Relaxed surfaces of Pt6In4B (R-3m)

Miller indices refer to the conventional cell with roughly a = 5.7 Å, c = 21.1 Å. A slab's termination, or an adsorbate's site, needn't be the most stable one. Unless it was free, the lattice is the bulk crystal's, which may come from another functional.

A (0001) slab with C added as an adsorbate (1 B, 1 C, 4 In and 6 Pt atoms), relaxed in RPBE with the first 6 atoms held:
12
Lattice="5.7006 0 0 -2.8503 4.9368 0 0 0 21.8269" pbc="T T F"
In 0 0 5.962
Pt 1.449 0.836 8.264
Pt 4.252 0.836 8.264
Pt 2.85 3.264 8.264
In 0 3.291 8.435
B 0 0 9.663
In 2.85 1.646 10.678
Pt 0.016 1.58 11.423
Pt -1.49 4.133 11.423
Pt 1.474 4.161 11.423
C 0 3.291 12.381
In 0 0 13.977

A (0001) slab (1 B, 4 In and 6 Pt atoms), relaxed in RPBE with the first 6 atoms held:
11
Lattice="5.7006 0 0 -2.8503 4.9368 0 0 0 21.8269" pbc="T T F"
In 0 0 5.962
Pt 1.449 0.836 8.264
Pt 4.252 0.836 8.264
Pt 2.85 3.264 8.264
In 0 3.291 8.435
B 0 0 9.663
In 2.85 1.646 10.879
Pt 0 1.672 11.062
Pt -1.402 4.1 11.062
Pt 1.402 4.101 11.062
In 0 0 13.371

A (0001) slab with CH3 added as an adsorbate (1 B, 1 C, 3 H, 4 In and 6 Pt atoms), relaxed in RPBE with the first 6 atoms held:
15
Lattice="5.7006 0 0 -2.8503 4.9368 0 0 0 21.8269" pbc="T T F"
In 0 0 5.962
Pt 1.449 0.836 8.264
Pt 4.252 0.836 8.264
Pt 2.85 3.264 8.264
In 0 3.291 8.435
B 0 0 9.663
In 2.849 1.648 10.861
Pt -0.001 1.682 11.07
Pt -1.397 4.099 11.071
Pt 1.394 4.099 11.071
In -0.003 0.005 13.197
C -2.849 4.934 15.391
H 2.567 3.937 15.748
H 1.007 0.247 15.752
H 4.982 0.741 15.756
